Relaxed structures from a DFT study of randomly placed Ti vacancies in TiAl (P4/mmm); 2.9 per 100 lattice sites, or 6% of the Ti sites

They can include metastable forms, forms that only their symmetry keeps from distorting, and reference structures, such as a clean host or a free molecule. Many lattices were held, and may come from another functional. Learned potentials proposed many of the starting structures, and made any amorphous part.

A periodic cell (102 Al and 96 Ti atoms), relaxed in PBEsol with the lattice free:
198
Lattice="0.01 11.1602 -8.0394 -13.9553 -2.8015 -4.0183 -5.5755 8.3654 12.0592" pbc="T T T"
Ti -12.54 7 -10.036
Ti -9.778 9.757 -10.024
Ti -6.991 9.764 -10.028
Al -13.955 2.801 -8.013
Al -13.939 5.573 -8.018
Al -11.157 5.576 -8.014
Al -13.942 8.35 -8.032
Al -11.155 8.358 -8.028
Al -8.375 8.361 -8.023
Al -5.581 8.368 -8.028
Al -13.952 11.136 -8.034
Al -11.149 11.142 -8.032
Ti -12.564 12.478 -6.051
Ti -12.56 1.399 -6.044
Ti -12.551 4.19 -6.02
Ti -7.016 4.172 -6.022
Ti -15.341 6.914 -6.026
Ti -9.759 6.931 -6.017
Ti -12.554 7.007 -6.029
Ti -6.966 6.975 -6.02
Ti -4.155 6.961 -6.018
Ti -15.294 9.736 -6.035
Ti -1.393 9.739 -6.024
Ti -9.814 9.753 -6.026
Ti -6.983 9.78 -6.024
Ti -4.189 9.765 -6.025
Ti -15.35 12.528 -6.019
Ti -9.753 12.562 -5.991
Ti -1.358 12.555 -5.993
Al -13.968 0.008 -4.027
Al -11.16 0.007 -4.034
Al -13.952 2.797 -4.034
Al -11.159 2.8 -4.043
Al -8.371 2.786 -4.035
Al -5.581 2.779 -4.031
Al -13.942 5.568 -4.032
Al -11.161 5.569 -4.037
Al -8.367 5.578 -4.027
Al -5.568 5.57 -4.028
Al -2.789 5.565 -4.027
Al -13.946 8.344 -4.026
Al -11.16 8.362 -4.028
Al -8.367 8.367 -4.025
Al -5.567 8.362 -4.023
Al -2.768 8.358 -4.02
Al -16.731 11.138 -4.03
Al -13.94 11.132 -4.033
Al -2.771 11.147 -4.017
Al -11.155 11.15 -4.025
Al -8.375 11.176 -4.023
Al -5.573 11.168 -4.022
Al -13.925 13.922 -4.027
Al -11.132 13.935 -4.024
Al -2.785 13.945 -4.015
Ti -12.561 -1.4 -2.063
Ti -9.763 1.403 -2.073
Ti -12.546 4.17 -2.066
Ti -7.008 4.184 -2.073
Ti -9.747 6.95 -2.053
Ti -15.379 1.404 -2.047
Ti -12.561 1.362 -1.961
Ti -6.957 1.397 -2.002
Ti -4.181 1.378 -1.983
Ti -15.325 4.174 -1.953
Ti -4.205 4.171 -2.021
Ti -1.402 4.245 -1.991
Ti -15.355 6.937 -2.026
Ti -12.545 6.986 -2.005
Ti -6.939 6.964 -1.982
Ti -4.104 6.971 -2.026
Ti -15.32 9.736 -2.046
Ti -4.181 9.746 -2.018
Ti -12.556 9.754 -1.974
Ti -9.776 9.765 -2.028
Ti -6.976 9.764 -2.03
Ti -15.356 12.541 -2.001
Ti -12.541 12.524 -2.04
Ti -4.15 12.538 -1.998
Ti -9.76 12.601 -1.997
Ti -6.966 12.57 -2.033
Ti -12.491 15.316 -2.023
Ti -7.037 15.332 -1.966
Ti -9.75 4.178 -1.942
Al -8.391 0.006 0.014
Al -5.588 0.003 0.009
Al -2.788 0.003 0.003
Al -0.006 0.008 -0.008
Al -13.941 2.767 0.013
Al -11.153 2.768 0.013
Al -8.357 2.776 0.003
Al -5.584 2.8 0.003
Al -2.801 2.801 0.002
Al -16.745 5.57 0.014
Al -13.932 5.558 0.011
Al -11.147 5.567 0.009
Al -8.343 5.579 0.001
Al -5.56 5.571 -0.009
Al -2.796 5.581 0.002
Al -16.734 8.36 0.007
Al -13.959 8.359 0.009
Al -11.141 8.353 0
Al -8.358 8.355 -0.004
Al -5.561 8.357 -0.001
Al -2.774 8.357 -0.002
Al -16.739 11.144 -0.001
Al -13.947 11.146 0.001
Al -5.576 11.146 -0.002
Al -2.773 11.14 -0.005
Al -11.155 11.166 -0.002
Al -8.362 11.157 -0.006
Al -16.734 13.942 -0.007
Al -13.927 13.941 -0.013
Al -11.15 13.941 0
Al -8.379 13.943 0.004
Al -5.579 13.941 -0.007
Ti -6.962 1.446 2.004
Ti -4.184 1.396 2.002
Ti -15.325 4.175 2.004
Ti -9.689 4.186 1.963
Ti -4.255 4.178 2.032
Ti -6.948 6.917 1.988
Ti -15.354 6.975 2.035
Ti -12.566 6.953 1.995
Ti -4.16 6.964 1.995
Ti -6.991 9.742 2.04
Ti -18.126 9.752 2.007
Ti -12.527 9.751 2.024
Ti -9.76 9.755 1.977
Ti -4.196 9.764 2.027
Ti -15.347 12.544 1.971
Ti -12.59 12.549 2.046
Ti -9.767 12.544 2.015
Ti -6.953 12.535 2.012
Ti -4.169 12.555 2.006
Ti -15.316 15.314 2.026
Ti -12.516 15.344 1.979
Ti -6.984 15.336 1.985
Ti -4.184 15.341 1.992
Ti -12.505 4.153 2.06
Ti -9.751 6.967 2.064
Ti -15.335 9.777 2.056
Ti -18.126 12.555 2.064
Ti -9.758 15.336 2.054
Al -16.738 2.771 4.016
Al -8.375 2.812 4.021
Al -5.598 2.792 4.023
Al -16.734 5.574 4.023
Al -13.926 5.563 4.02
Al -11.124 5.557 4.034
Al -8.369 5.557 4.033
Al -5.598 5.573 4.025
Al -2.8 5.569 4.027
Al -8.37 8.346 4.033
Al -16.741 8.374 4.03
Al -13.933 8.368 4.03
Al -11.142 8.357 4.036
Al -5.587 8.352 4.027
Al -11.159 11.146 4.028
Al -8.378 11.141 4.028
Al -13.947 11.153 4.037
Al -5.59 11.151 4.028
Al -13.948 13.942 4.033
Al -11.163 13.93 4.033
Al -8.366 13.923 4.027
Al -5.566 13.948 4.018
Al -8.361 16.733 4.02
Al -5.557 16.735 4.016
Al -16.732 11.17 4.052
Ti -18.126 4.167 6.013
Ti -15.323 4.179 6.019
Ti -4.229 4.181 6.005
Ti -18.144 6.961 6.042
Ti -15.348 6.972 6.011
Ti -12.542 6.961 6.023
Ti -9.767 6.973 6.04
Ti -6.975 6.951 6.01
Ti -15.322 9.8 6.039
Ti -12.505 9.765 6.024
Ti -7.019 9.766 6.036
Ti -4.198 9.769 6.028
Ti -9.781 12.484 6.021
Ti -6.982 12.563 6.047
Ti -6.946 15.34 6.001
Ti -4.163 6.985 6.055
Al -16.725 5.566 8.027
Al -13.939 5.572 8.029
Al -11.148 5.569 8.02
Al -8.389 5.58 8.031
Al -5.594 5.578 8.035
Al -13.934 8.362 8.028
Al -11.156 8.36 8.025
Al -8.377 8.364 8.024
Al -5.593 8.374 8.037
Al -8.378 11.16 8.035
Al -5.591 11.174 8.043
Ti -9.772 6.961 10.009
Ti -6.997 9.776 10.009
Ti -6.963 6.983 10.07

A periodic cell (102 Al and 96 Ti atoms), relaxed in PBEsol with the lattice free:
198
Lattice="-0.0103 8.3716 -12.0578 -13.9607 -2.7775 -4.0219 -5.5958 11.1722 8.0407" pbc="T T T"
Ti -9.77 6.957 -14.078
Ti -12.563 6.992 -14.05
Al -13.969 5.595 -12.059
Al -11.162 5.567 -12.064
Al -8.369 5.573 -12.066
Al -13.994 8.401 -12.058
Al -11.183 8.375 -12.065
Al -8.382 8.369 -12.067
Al -5.579 8.367 -12.057
Al -2.807 8.368 -12.046
Ti -9.753 4.18 -10.073
Ti -4.177 6.935 -10.056
Ti -15.377 7.01 -10.051
Ti -12.58 6.971 -10.067
Ti -6.967 6.975 -10.068
Ti -9.798 9.782 -10.095
Ti -1.404 9.768 -10.076
Ti -12.558 4.194 -10.037
Ti -9.78 7.003 -10.032
Ti -1.414 6.984 -9.995
Ti -15.406 9.809 -10.04
Ti -12.563 9.762 -10.026
Ti -7.029 9.774 -10.031
Ti -4.224 9.776 -10.011
Ti -15.384 12.561 -10.041
Ti -12.619 12.584 -10.047
Ti -9.796 12.555 -10.026
Al -13.963 2.786 -8.04
Al -11.166 2.808 -8.039
Al -8.369 2.811 -8.042
Al -13.967 5.605 -8.04
Al -11.161 5.598 -8.039
Al -8.373 5.6 -8.041
Al -5.582 5.597 -8.037
Al -2.803 5.581 -8.037
Al -16.763 8.403 -8.046
Al -13.981 8.394 -8.038
Al -11.175 8.389 -8.04
Al -8.39 8.388 -8.036
Al -5.607 8.381 -8.03
Al -2.813 8.387 -8.032
Al -16.768 11.181 -8.03
Al -13.977 11.164 -8.037
Al -11.184 11.176 -8.03
Al -8.399 11.184 -8.025
Al -5.607 11.177 -8.031
Al -2.809 11.176 -8.034
Al -11.193 13.95 -8.033
Al -16.787 13.961 -8.037
Al -13.989 13.964 -8.037
Al -8.379 13.965 -8.032
Al -5.593 13.98 -8.037
Al -2.814 13.956 -8.03
Ti -15.37 4.194 -6.08
Ti -6.969 4.192 -6.054
Ti -1.409 4.175 -6.056
Ti -4.196 6.981 -6.055
Ti -18.176 15.355 -6.053
Ti -9.774 15.359 -6.08
Ti -12.559 1.399 -6.032
Ti -9.774 1.409 -6.042
Ti -6.987 1.398 -6.013
Ti -12.588 4.193 -6.013
Ti -9.777 4.218 -6.02
Ti -4.184 4.199 -5.98
Ti -15.368 6.98 -6
Ti -12.564 6.998 -6.04
Ti -9.785 7.044 -6.031
Ti -7.004 7.001 -6.012
Ti -1.388 6.982 -6.017
Ti -15.37 9.814 -6.039
Ti -12.539 9.788 -6.032
Ti -7.042 9.805 -6.033
Ti -4.212 9.823 -6.031
Ti -18.127 12.549 -6.03
Ti -12.638 12.548 -6.043
Ti -9.796 12.548 -6.012
Ti -6.949 12.579 -6.043
Ti -15.377 15.303 -6.026
Ti -12.577 15.35 -6.02
Ti -4.191 15.318 -6.018
Ti -6.986 15.408 -6.012
Al -13.969 0.009 -4.02
Al -11.172 0.002 -4.017
Al -8.379 0.002 -4.016
Al -13.978 2.799 -4.02
Al -11.186 2.808 -4.016
Al -8.392 2.81 -4.019
Al -5.592 2.793 -4.017
Al -2.788 2.778 -4.011
Al -13.979 5.589 -4.016
Al -11.19 5.604 -4.017
Al -8.394 5.605 -4.02
Al -5.594 5.602 -4.022
Al -2.795 5.583 -4.019
Al -16.757 8.376 -4.019
Al -13.967 8.383 -4.021
Al -11.179 8.396 -4.023
Al -8.397 8.404 -4.025
Al -5.602 8.396 -4.034
Al -2.81 8.394 -4.029
Al -16.749 11.178 -4.027
Al -13.97 11.168 -4.026
Al -11.184 11.192 -4.032
Al -8.392 11.201 -4.034
Al -5.604 11.191 -4.037
Al -19.555 13.967 -4.021
Al -16.762 13.962 -4.022
Al -13.969 13.964 -4.02
Al -11.184 13.96 -4.04
Al -8.384 13.972 -4.034
Al -5.603 13.98 -4.016
Al -5.6 16.734 -4.003
Al -11.164 16.751 -4.028
Al -8.385 16.752 -4.018
Al -5.614 19.53 -4.011
Ti -4.215 9.792 -2.063
Ti -1.402 1.338 -1.995
Ti -12.588 1.411 -2.013
Ti -9.776 1.394 -1.999
Ti -6.985 1.414 -2.017
Ti -4.187 1.384 -2.001
Ti -15.38 1.453 -2.004
Ti -12.637 4.193 -2.008
Ti -9.803 4.208 -2.021
Ti -7.003 4.202 -2.004
Ti -4.209 4.189 -2.024
Ti -1.398 4.183 -1.983
Ti -15.384 6.936 -2.017
Ti -12.598 6.975 -1.994
Ti -9.778 7.028 -2.032
Ti -6.974 6.983 -2.012
Ti -4.178 6.996 -1.989
Ti -18.163 9.782 -2.025
Ti -15.364 9.772 -2.03
Ti -12.551 9.778 -2.029
Ti -9.784 9.811 -1.98
Ti -7.016 9.776 -2.018
Ti -18.153 12.575 -2.031
Ti -15.378 12.558 -1.969
Ti -12.595 12.59 -2.031
Ti -9.783 12.622 -2.043
Ti -6.976 12.59 -2.038
Ti -4.185 12.56 -1.96
Ti -12.501 15.375 -2.007
Ti -7.041 15.384 -2.013
Al -13.98 2.798 0.003
Al -11.194 2.81 -0.006
Al -8.389 2.812 -0.005
Al -5.594 2.791 0.002
Al -2.795 2.785 0.004
Al -16.779 5.593 0.012
Al -13.992 5.59 -0.001
Al -11.187 5.589 -0.004
Al -8.39 5.595 -0.001
Al -5.582 5.597 0
Al -2.788 5.587 -0.003
Al -16.77 8.37 0.008
Al -13.986 8.376 0
Al -11.177 8.392 -0.001
Al -8.387 8.386 -0.004
Al -5.576 8.382 -0.003
Al -2.804 8.374 -0.003
Al -16.765 11.164 0.003
Al -13.97 11.17 0
Al -11.18 11.198 -0.007
Al -8.39 11.203 -0.01
Al -5.596 11.17 -0.003
Al -11.173 13.978 -0.007
Al -8.391 13.975 -0.009
Al -5.604 13.966 -0.002
Ti -6.971 4.209 2.03
Ti -4.188 4.192 1.973
Ti -18.237 6.989 2.021
Ti -15.384 6.961 2.017
Ti -12.565 7.008 2.006
Ti -9.778 6.979 2.018
Ti -6.975 7.016 2.016
Ti -4.139 6.959 2.012
Ti -18.166 9.771 2.016
Ti -15.361 9.774 2.019
Ti -12.569 9.785 2.02
Ti -9.762 9.786 2.015
Ti -6.992 9.786 1.964
Ti -4.217 9.756 2.045
Ti -6.991 12.547 2.045
Ti -9.792 12.599 1.98
Al -16.77 8.368 4.022
Al -13.974 8.372 4.025
Al -11.163 8.39 4.023
Al -8.365 8.388 4.026
Al -5.585 8.362 4.023
Al -11.161 11.177 4.026
Al -8.389 11.169 4.03
Al -5.606 11.153 4.036
Al -5.603 13.949 4.031
Ti -12.557 9.794 6.02
Ti -9.725 9.763 6.048

A periodic cell (102 Al and 96 Ti atoms), relaxed in PBEsol with the lattice free:
198
Lattice="11.1527 8.372 -4.0234 -5.572 11.1545 8.0423 8.3668 -2.7918 12.0737" pbc="T T T"
Ti 9.739 9.753 -2.052
Ti 9.765 6.934 -1.981
Al 2.805 2.801 -0.005
Al 8.369 5.534 -0.016
Al 5.597 5.582 0.001
Al 8.373 8.334 0.003
Al 11.145 8.349 -0.004
Al 5.575 8.367 0.008
Al 8.356 11.145 0.006
Ti 1.384 1.399 2.027
Ti 4.167 1.395 1.999
Ti 1.41 4.186 1.991
Ti 4.229 4.202 2.006
Ti 7.056 4.187 2.05
Ti 6.993 6.934 1.989
Ti 9.773 6.911 2.01
Ti 1.384 6.962 2.011
Ti 4.18 7.033 2.044
Ti 4.183 9.848 1.993
Ti 6.95 9.758 2.016
Ti 12.537 9.77 1.953
Ti 9.731 12.538 1.993
Ti 6.919 12.559 2.022
Ti 6.962 15.33 1.989
Ti 12.56 6.988 2.062
Ti 9.773 9.731 2.055
Al 2.784 0 4.017
Al -0.013 2.785 4.021
Al 2.802 2.807 4.02
Al 5.583 2.796 4.023
Al 8.384 2.786 4.024
Al 0.004 5.573 4.031
Al 2.8 5.591 4.028
Al 5.592 5.598 4.023
Al 8.391 5.58 4.029
Al 11.164 5.589 4.034
Al 13.939 5.603 4.036
Al 0.018 8.372 4.032
Al 2.8 8.398 4.038
Al 5.582 8.389 4.032
Al 8.369 8.353 4.031
Al 11.168 8.363 4.037
Al 13.939 8.373 4.017
Al 8.351 11.143 4.02
Al 11.149 11.144 4.022
Al 2.81 11.167 4.032
Al 5.555 11.153 4.037
Al 2.793 13.93 4.009
Al 5.562 13.928 4.021
Al 8.347 13.945 4.016
Al 5.565 16.719 4.015
Ti 6.968 1.392 6.047
Ti 4.199 4.203 6.031
Ti 6.998 4.183 6.012
Ti 12.522 4.227 6.012
Ti -1.397 6.969 6.048
Ti 1.404 6.973 6.037
Ti 4.191 7.03 6.036
Ti 9.792 6.956 6.021
Ti 12.629 7.054 6.042
Ti -1.37 9.765 6.02
Ti 9.793 9.764 6.02
Ti 6.954 12.546 5.986
Ti 12.541 12.496 6.02
Ti -1.389 12.564 6.039
Ti 1.417 12.589 5.997
Ti 9.761 12.551 6.031
Ti 4.129 15.3 5.963
Ti 9.742 15.344 6.011
Ti 6.985 18.142 5.988
Ti 4.166 1.389 6.079
Ti 1.392 4.162 6.068
Ti 9.758 4.17 6.088
Ti 6.966 6.981 6.052
Ti 1.439 9.769 6.062
Ti 6.944 9.754 6.055
Ti 4.178 12.516 6.103
Ti 6.939 15.355 6.073
Al 13.944 2.807 8.036
Al -0.002 5.562 8.045
Al 2.794 5.573 8.05
Al 5.578 5.581 8.048
Al 8.371 5.585 8.047
Al 11.179 5.599 8.044
Al 13.945 5.594 8.038
Al 16.729 5.559 8.046
Al -2.787 8.362 8.038
Al 0.011 8.365 8.043
Al 2.798 8.371 8.047
Al 5.578 8.382 8.046
Al 8.384 8.374 8.036
Al 11.17 8.377 8.025
Al 16.71 8.358 8.035
Al 13.941 11.136 8.027
Al -2.78 11.164 8.032
Al 0.013 11.173 8.038
Al 5.586 11.158 8.049
Al 8.368 11.16 8.036
Al 11.152 11.151 8.03
Al 5.563 13.947 8.042
Al 8.35 13.949 8.042
Al 11.144 13.936 8.039
Al 0.029 13.958 8.038
Al 2.792 13.96 8.035
Al 5.564 16.722 8.039
Al 8.347 16.735 8.042
Al 5.554 -0.01 8.068
Al 8.357 -0.001 8.063
Al 2.788 2.774 8.055
Al 5.567 2.782 8.058
Al 8.364 2.778 8.063
Al 11.174 2.794 8.058
Al 13.953 8.363 8.053
Al 2.788 11.169 8.053
Ti 12.619 1.411 10.048
Ti 15.327 4.149 10.022
Ti 4.191 6.998 10.035
Ti 12.566 7.01 10.042
Ti 15.306 9.733 10.033
Ti 1.413 9.759 10.015
Ti 6.975 9.768 10.038
Ti 12.55 12.513 10.041
Ti 4.201 12.579 10.038
Ti 6.907 15.34 10.039
Ti 6.917 -1.418 10.063
Ti 4.117 1.324 10.053
Ti 6.955 1.389 10.052
Ti 9.787 1.399 10.077
Ti 4.184 4.164 10.056
Ti 6.985 4.189 10.067
Ti 9.767 4.193 10.054
Ti 12.555 4.19 10.076
Ti 1.383 6.944 10.071
Ti 15.356 6.936 10.105
Ti 6.99 6.969 10.061
Ti 9.758 6.97 10.052
Ti -1.389 9.758 10.074
Ti 4.19 9.777 10.098
Ti 9.793 9.761 10.051
Ti 12.539 9.774 10.069
Ti 1.391 12.579 10.051
Ti 6.975 12.567 10.079
Ti 9.749 12.574 10.07
Ti 9.733 15.365 10.081
Al 8.353 -0.003 12.061
Al 5.567 2.765 12.06
Al 8.365 2.779 12.068
Al 11.183 2.795 12.079
Al 2.792 5.556 12.057
Al 5.578 5.574 12.065
Al 8.377 5.583 12.08
Al 11.163 5.599 12.082
Al 0.005 8.354 12.061
Al 2.786 8.363 12.066
Al 5.587 8.368 12.071
Al 8.386 8.372 12.077
Al 11.151 8.384 12.079
Al 13.948 8.375 12.075
Al 16.716 11.146 12.073
Al 0.013 11.163 12.061
Al 2.785 11.164 12.069
Al 5.587 11.17 12.074
Al 8.373 11.156 12.071
Al 11.162 11.159 12.075
Al 13.939 11.153 12.074
Al 13.938 13.93 12.067
Al 5.572 13.96 12.067
Al 8.353 13.976 12.073
Al 11.16 13.95 12.065
Al 11.141 16.731 12.071
Ti -1.383 9.758 14.021
Ti 9.774 12.568 14.027
Ti 6.976 1.389 14.102
Ti 4.198 4.187 14.078
Ti 6.975 4.176 14.081
Ti 1.393 6.946 14.067
Ti 4.19 6.972 14.084
Ti 6.977 6.966 14.092
Ti 9.79 6.98 14.109
Ti 1.378 9.755 14.115
Ti 4.183 9.765 14.077
Ti 6.982 9.754 14.074
Ti 9.793 9.797 14.097
Ti 12.538 12.496 14.115
Ti 4.191 12.564 14.069
Ti 6.995 12.55 14.108
Ti 12.551 15.321 14.055
Ti 9.756 15.375 14.097
Al 5.585 5.572 16.099
Al 2.782 8.357 16.096
Al 5.586 8.371 16.097
Al 8.395 8.378 16.098
Al 5.589 11.158 16.1
Al 8.385 11.165 16.089
Al 11.15 13.936 16.083
Al 13.931 16.725 16.081
Ti 4.198 6.962 18.115
Ti 4.168 9.757 18.095
